Relaxed structures: Pm-3m NiAl(111) on P4/mmm K2PtCl4(100)

4 cells of NiAl(111) on 2 of K2PtCl4(100), with [1-21] along [010]; the film is strained by +0.2% and −0.4% in the plane and +0.2% along its normal. The learned potential PET-MAD placed the film on the substrate, for up to three pairs of terminations. DFT then relaxed up to 6 Å on each side of the interface, with the rest of the substrate held and the rest of the film rigid, and the same atoms of each slab alone.

The interface (28 Al, 24 Cl, 12 K, 28 Ni and 6 Pt atoms), relaxed in r2SCAN+rVV10:
98
Lattice="0 6.9727 0 -8.0975 0 0 0 0 44.8" pbc="T T F"
K -2.027 0.005 6.738
Cl -8.064 1.655 8.146
Cl -4.083 1.661 8.147
Cl -8.076 5.313 8.146
Cl -4.088 5.319 8.144
Pt -4.07 0.003 9.772
K -6.074 3.49 9.768
K -2.028 3.489 9.824
Pt -8.074 6.971 9.773
Cl -8.085 1.639 11.412
Cl -4.059 1.641 11.413
Cl -8.088 5.33 11.415
Cl -4.06 5.334 11.412
K -6.073 0 13.232
K -2.024 0 13.232
Cl -4.049 1.636 15.082
Cl 0 1.636 15.082
Cl -4.049 5.336 15.082
Cl 0 5.336 15.082
Pt -4.049 0 16.718
Pt 0 0 16.718
K -6.073 3.486 16.718
K -2.024 3.486 16.718
Cl -4.049 1.636 18.355
Cl 0 1.636 18.355
Cl -4.049 5.336 18.355
Cl 0 5.336 18.355
K -6.073 0 20.205
K -2.024 0 20.205
Cl -4.06 1.705 22.039
Cl -8.069 5.221 21.957
Cl -0.099 1.547 22.088
Cl -3.961 5.404 22.098
K -2.026 3.503 23.471
K -6.047 3.515 23.641
Pt -3.717 0.109 23.73
Pt -0.341 6.792 23.661
Cl -0.615 1.528 25.316
Cl -0.11 5.084 25.314
Cl -3.899 1.845 25.38
Cl -3.584 5.383 25.384
K -6.17 0.137 25.519
Ni -4.627 1.645 27.611
Ni -0.666 1.591 27.571
Ni -2.796 5.173 27.562
Ni -6.835 5.061 27.685
Al -6.737 2.742 28.197
Al -2.659 2.828 28.209
Al -0.741 6.271 28.248
Al -4.766 6.277 28.31
Ni -6.774 0.445 29.051
Ni -2.715 0.482 29.102
Ni -4.744 3.942 29.051
Ni -0.686 3.947 29.064
Al -4.75 1.63 29.927
Al -0.689 1.631 29.914
Al -2.721 5.109 29.906
Al -6.769 5.099 29.958
Ni -6.771 2.771 30.748
Ni -2.719 2.782 30.741
Ni -4.748 6.265 30.767
Ni -0.706 6.268 30.751
Al -6.773 0.457 31.558
Al -2.721 0.459 31.568
Al -4.747 3.94 31.556
Al -0.702 3.942 31.558
Ni -4.749 1.623 32.384
Ni -0.698 1.621 32.382
Ni -6.774 5.107 32.393
Ni -2.727 5.101 32.377
Al -6.773 2.782 33.214
Al -2.724 2.782 33.214
Al -4.748 6.269 33.214
Al -0.7 6.269 33.214
Ni -6.772 0.455 34.051
Ni -2.724 0.455 34.051
Ni -4.748 3.941 34.051
Ni -0.699 3.941 34.051
Al -4.748 1.614 34.865
Al -0.699 1.614 34.865
Al -6.772 5.1 34.865
Al -2.724 5.1 34.865
Ni -6.775 2.771 35.661
Ni -2.726 2.771 35.661
Ni -4.75 6.257 35.661
Ni -0.702 6.257 35.661
Al -6.774 0.446 36.594
Al -2.725 0.446 36.594
Al -4.75 3.932 36.594
Al -0.701 3.932 36.594
Ni -4.748 1.606 37.287
Ni -0.699 1.606 37.287
Ni -6.772 5.093 37.287
Ni -2.724 5.093 37.287
Al -6.774 2.767 38.097
Al -2.726 2.767 38.097
Al -4.75 6.253 38.097
Al -0.701 6.253 38.097

The slab of P4/mmm K2PtCl4(100) alone (24 Cl, 12 K and 6 Pt atoms), relaxed in r2SCAN+rVV10:
42
Lattice="0 6.9727 0 -8.0975 0 0 0 0 33.6" pbc="T T F"
K -2.027 0.005 6.82
Cl -8.064 1.655 8.229
Cl -4.083 1.661 8.23
Cl -8.076 5.313 8.229
Cl -4.088 5.319 8.226
Pt -4.07 0.003 9.855
K -6.074 3.49 9.851
K -2.028 3.489 9.907
Pt -8.074 6.971 9.856
Cl -8.085 1.639 11.495
Cl -4.059 1.641 11.496
Cl -8.088 5.33 11.498
Cl -4.06 5.334 11.495
K -6.073 0 13.315
K -2.024 0 13.315
Cl -4.049 1.636 15.165
Cl 0 1.636 15.165
Cl -4.049 5.336 15.165
Cl 0 5.336 15.165
Pt -4.049 0 16.801
Pt 0 0 16.801
K -6.073 3.486 16.801
K -2.024 3.486 16.801
Cl -4.049 1.636 18.438
Cl 0 1.636 18.438
Cl -4.049 5.336 18.438
Cl 0 5.336 18.438
K -6.073 0 20.288
K -2.024 0 20.288
Cl -4.041 1.635 22.123
Cl -0.001 1.634 22.124
Cl -8.095 5.341 22.125
Cl -4.044 5.341 22.124
K -6.067 3.486 23.727
K -2.017 3.495 23.741
Pt -4.015 0.003 23.762
Pt -0.021 0.002 23.765
Cl -3.982 1.661 25.382
Cl -0.047 1.661 25.383
Cl -3.99 5.319 25.384
Cl -0.04 5.318 25.385
K -6.062 0.011 26.733

The strained slab of Pm-3m NiAl(111) alone (28 Al and 28 Ni atoms), relaxed in r2SCAN+rVV10:
56
Lattice="0 6.9727 0 -8.0975 0 0 0 0 24" pbc="T T F"
Ni -4.756 1.623 6.801
Ni -0.708 1.623 6.8
Ni -6.782 5.108 6.801
Ni -2.732 5.11 6.8
Al -6.781 2.782 7.303
Al -2.732 2.784 7.303
Al -4.757 6.269 7.303
Al -0.708 6.269 7.303
Ni -6.781 0.46 8.131
Ni -2.732 0.461 8.131
Ni -4.757 3.947 8.131
Ni -0.708 3.947 8.131
Al -4.756 1.619 9.059
Al -0.707 1.619 9.059
Al -6.78 5.105 9.059
Al -2.732 5.105 9.059
Ni -6.78 2.769 9.835
Ni -2.731 2.769 9.834
Ni -4.756 6.256 9.835
Ni -0.707 6.256 9.835
Al -6.78 0.444 10.655
Al -2.731 0.444 10.655
Al -4.756 3.93 10.655
Al -0.707 3.93 10.655
Ni -4.755 1.604 11.495
Ni -0.707 1.604 11.495
Ni -6.779 5.09 11.495
Ni -2.731 5.09 11.495
Al -6.78 2.766 12.309
Al -2.731 2.766 12.309
Al -4.755 6.252 12.309
Al -0.707 6.252 12.309
Ni -6.779 0.438 13.147
Ni -2.731 0.438 13.147
Ni -4.755 3.925 13.147
Ni -0.706 3.925 13.147
Al -4.755 1.597 13.96
Al -0.706 1.597 13.96
Al -6.779 5.083 13.96
Al -2.73 5.083 13.96
Ni -6.782 2.754 14.757
Ni -2.733 2.754 14.757
Ni -4.757 6.241 14.757
Ni -0.708 6.241 14.757
Al -6.781 0.429 15.69
Al -2.732 0.429 15.69
Al -4.757 3.915 15.69
Al -0.708 3.915 15.69
Ni -4.755 1.59 16.383
Ni -0.706 1.59 16.383
Ni -6.779 5.076 16.383
Ni -2.731 5.076 16.383
Al -6.781 2.751 17.193
Al -2.733 2.751 17.193
Al -4.757 6.237 17.193
Al -0.708 6.237 17.193

The interface (28 Al, 24 Cl, 12 K, 28 Ni and 6 Pt atoms), relaxed in r2SCAN+rVV10:
98
Lattice="0 6.9727 0 -8.0975 0 0 0 0 44.8" pbc="T T F"
K -2.027 0.005 6.645
Cl -8.064 1.655 8.054
Cl -4.083 1.661 8.055
Cl -8.076 5.313 8.054
Cl -4.088 5.319 8.052
Pt -4.07 0.003 9.68
K -6.074 3.49 9.676
K -2.028 3.489 9.732
Pt -8.074 6.971 9.681
Cl -8.085 1.639 11.32
Cl -4.059 1.641 11.321
Cl -8.088 5.33 11.323
Cl -4.06 5.334 11.32
K -6.073 0 13.14
K -2.024 0 13.14
Cl -4.049 1.636 14.99
Cl 0 1.636 14.99
Cl -4.049 5.336 14.99
Cl 0 5.336 14.99
Pt -4.049 0 16.626
Pt 0 0 16.626
K -6.073 3.486 16.626
K -2.024 3.486 16.626
Cl -4.049 1.636 18.263
Cl 0 1.636 18.263
Cl -4.049 5.336 18.263
Cl 0 5.336 18.263
K -6.073 0 20.113
K -2.024 0 20.113
Cl -0.212 1.148 22.13
Cl -4.582 2.023 22.085
Cl -7.412 4.948 22.184
Cl -3.756 5.806 22.191
K -1.934 3.498 22.797
Pt -3.082 0.616 23.6
Pt -0.854 6.396 23.618
K -6.034 0.053 23.923
K -5.854 3.527 24.223
Cl -2.972 2.097 25.388
Cl -0.94 4.967 25.437
Cl -7.582 1.743 25.715
Cl -4.383 5.477 25.743
Al -6.963 1.822 27.816
Al -2.938 1.82 27.764
Al -4.999 5.299 27.829
Al -0.904 5.36 27.768
Ni -4.961 2.975 28.745
Ni -0.936 3.01 28.773
Ni -6.986 6.464 28.774
Ni -2.907 6.495 28.778
Al -4.95 0.66 29.294
Al -0.909 0.68 29.3
Al -6.995 4.145 29.292
Al -2.936 4.16 29.289
Ni -6.989 1.825 30.267
Ni -2.939 1.841 30.279
Ni -4.949 5.315 30.267
Ni -0.906 5.322 30.281
Al -4.96 3 31.11
Al -0.911 3.004 31.118
Al -6.978 6.485 31.121
Al -2.929 6.493 31.12
Ni -4.954 0.682 31.846
Ni -0.907 0.683 31.847
Ni -6.982 4.167 31.842
Ni -2.933 4.169 31.841
Al -6.98 1.848 32.743
Al -2.933 1.849 32.745
Al -4.955 5.333 32.743
Al -0.907 5.333 32.745
Ni -4.955 3.012 33.548
Ni -0.906 3.012 33.548
Ni -6.979 6.498 33.548
Ni -2.931 6.498 33.548
Al -4.957 0.683 34.4
Al -0.909 0.683 34.4
Al -6.982 4.17 34.4
Al -2.933 4.17 34.4
Ni -6.983 1.841 35.194
Ni -2.934 1.841 35.194
Ni -4.959 5.328 35.194
Ni -0.91 5.328 35.194
Al -4.958 3.001 35.986
Al -0.909 3.001 35.986
Al -6.982 6.488 35.986
Al -2.933 6.488 35.986
Ni -4.956 0.673 36.894
Ni -0.907 0.673 36.894
Ni -6.98 4.16 36.894
Ni -2.931 4.16 36.894
Al -6.981 1.834 37.731
Al -2.932 1.834 37.731
Al -4.957 5.32 37.731
Al -0.908 5.32 37.731
Ni -4.955 2.991 38.246
Ni -0.907 2.991 38.246
Ni -6.98 6.477 38.246
Ni -2.931 6.477 38.246

The strained slab of Pm-3m NiAl(111) alone (28 Al and 28 Ni atoms), relaxed in r2SCAN+rVV10:
56
Lattice="0 6.9727 0 -8.0975 0 0 0 0 24" pbc="T T F"
Al -6.935 1.852 6.764
Al -2.886 1.852 6.764
Al -4.91 5.339 6.764
Al -0.862 5.339 6.764
Ni -4.91 3.009 7.622
Ni -0.862 3.009 7.622
Ni -6.935 6.495 7.622
Ni -2.886 6.495 7.622
Al -4.91 0.683 8.298
Al -0.861 0.683 8.299
Al -6.934 4.17 8.298
Al -2.886 4.17 8.298
Ni -6.934 1.839 9.203
Ni -2.886 1.839 9.203
Ni -4.91 5.325 9.203
Ni -0.861 5.325 9.203
Al -4.91 3.005 10.034
Al -0.861 3.005 10.034
Al -6.934 6.492 10.034
Al -2.885 6.492 10.034
Ni -4.909 0.687 10.843
Ni -0.861 0.687 10.843
Ni -6.934 4.173 10.843
Ni -2.885 4.173 10.843
Al -6.934 1.848 11.677
Al -2.885 1.848 11.677
Al -4.909 5.335 11.677
Al -0.861 5.335 11.677
Ni -4.908 3.01 12.495
Ni -0.86 3.01 12.495
Ni -6.933 6.497 12.495
Ni -2.884 6.497 12.495
Al -4.911 0.681 13.347
Al -0.862 0.681 13.347
Al -6.935 4.168 13.347
Al -2.886 4.168 13.347
Ni -6.936 1.84 14.142
Ni -2.888 1.84 14.142
Ni -4.912 5.326 14.142
Ni -0.863 5.326 14.142
Al -4.911 3 14.933
Al -0.862 3 14.933
Al -6.935 6.486 14.933
Al -2.887 6.486 14.933
Ni -4.909 0.671 15.842
Ni -0.86 0.671 15.842
Ni -6.933 4.158 15.842
Ni -2.885 4.158 15.842
Al -6.934 1.832 16.679
Al -2.885 1.832 16.679
Al -4.91 5.319 16.679
Al -0.861 5.319 16.679
Ni -4.909 2.989 17.193
Ni -0.86 2.989 17.193
Ni -6.933 6.475 17.193
Ni -2.884 6.475 17.193
